Relaxed point defects in ScTi2Al5 (I4/mmm)

Each is one defect in a periodic cell, named by the atoms that it adds and removes. Nearby atoms may have rearranged, and its site needn't be the most stable one. Unless it was free, the lattice is the bulk crystal's, which may come from another functional.

One interstitial Pd atom (Al45PdSc9Ti18, net moment 6.7 μB), relaxed in r2SCAN with the lattice free:
73
Lattice="-6.0439 -6.0439 8.3453 6.0439 -6.0439 8.3453 -24.1754 0 16.6906" pbc="T T T"
Ti -2.002 -2.006 4.339
Al -2.002 -4.027 6.186
Al 2.014 -4.024 6.192
Al -4.023 -2.006 6.186
Sc -2.002 -6.024 8.335
Al -8.045 -3.998 8.336
Al -4.022 -4.026 8.337
Al -3.991 -6.002 10.501
Al -0.012 -6.002 10.501
Al -8.045 -5.699 10.536
Al -10.093 -3.996 10.501
Al -5.998 -3.996 10.501
Al -12.093 -2.006 10.501
Ti -10.065 -6.03 12.403
Ti -6.026 -6.03 12.403
Ti -2.002 -6.032 12.398
Ti -14.089 -2.006 12.421
Ti -12.053 -4.042 12.616
Ti -3.971 -8.05 12.669
Ti -0.032 -8.05 12.669
Ti -8.045 -3.975 12.669
Al 0.027 -10.068 14.538
Al -6.024 -8.05 14.531
Al -12.061 -6.032 14.538
Al -8.045 -6.029 14.531
Al -4.03 -6.032 14.538
Al -14.089 -4.122 14.461
Al -10.064 -4.035 14.538
Al -16.205 -2.006 14.461
Al -2.002 -8.05 14.556
Al -6.025 -10.07 16.682
Sc -12.063 -8.05 16.68
Sc -8.045 -8.05 16.678
Sc -4.028 -8.05 16.68
Al -14.089 -6.057 16.681
Al -18.113 -6.03 16.682
Al -10.066 -6.03 16.682
Sc -16.062 -3.979 16.708
Al -22.126 -2.006 16.681
Al -8.045 -10.046 18.846
Al -14.089 -8.05 18.838
Al -10.042 -8.05 18.846
Al -20.133 -6.053 18.846
Al -16.137 -6.06 18.847
Al -12.042 -6.06 18.847
Al -22.123 -4.054 18.847
Al -18.144 -4.054 18.847
Al -23.826 -2.006 18.881
Ti -16.107 -8.05 20.743
Ti -12.071 -8.05 20.743
Ti -24.158 -4.025 20.749
Ti -20.133 -4.024 20.743
Ti -10.081 -10.086 20.961
Ti -14.089 -6.08 21.014
Ti -22.169 -6.014 20.961
Ti -18.097 -6.014 20.961
Al -18.017 -8.05 22.806
Al -20.133 -5.934 22.806
Al -12.071 -10.078 22.883
Al -14.089 -8.05 22.901
Al -24.159 -6.021 22.883
Al -16.108 -6.021 22.883
Al -20.133 -8.05 24.319
Sc -14.089 -10.076 25.025
Al -24.185 -8.05 25.026
Sc -18.16 -10.023 25.053
Sc -22.106 -6.077 25.053
Sc -18.16 -6.077 25.053
Pd -20.133 -8.05 26.672
Al -20.133 -10.401 27.226
Al -26.177 -8.05 27.183
Al -22.484 -8.05 27.226
Ti -22.153 -10.069 29.094
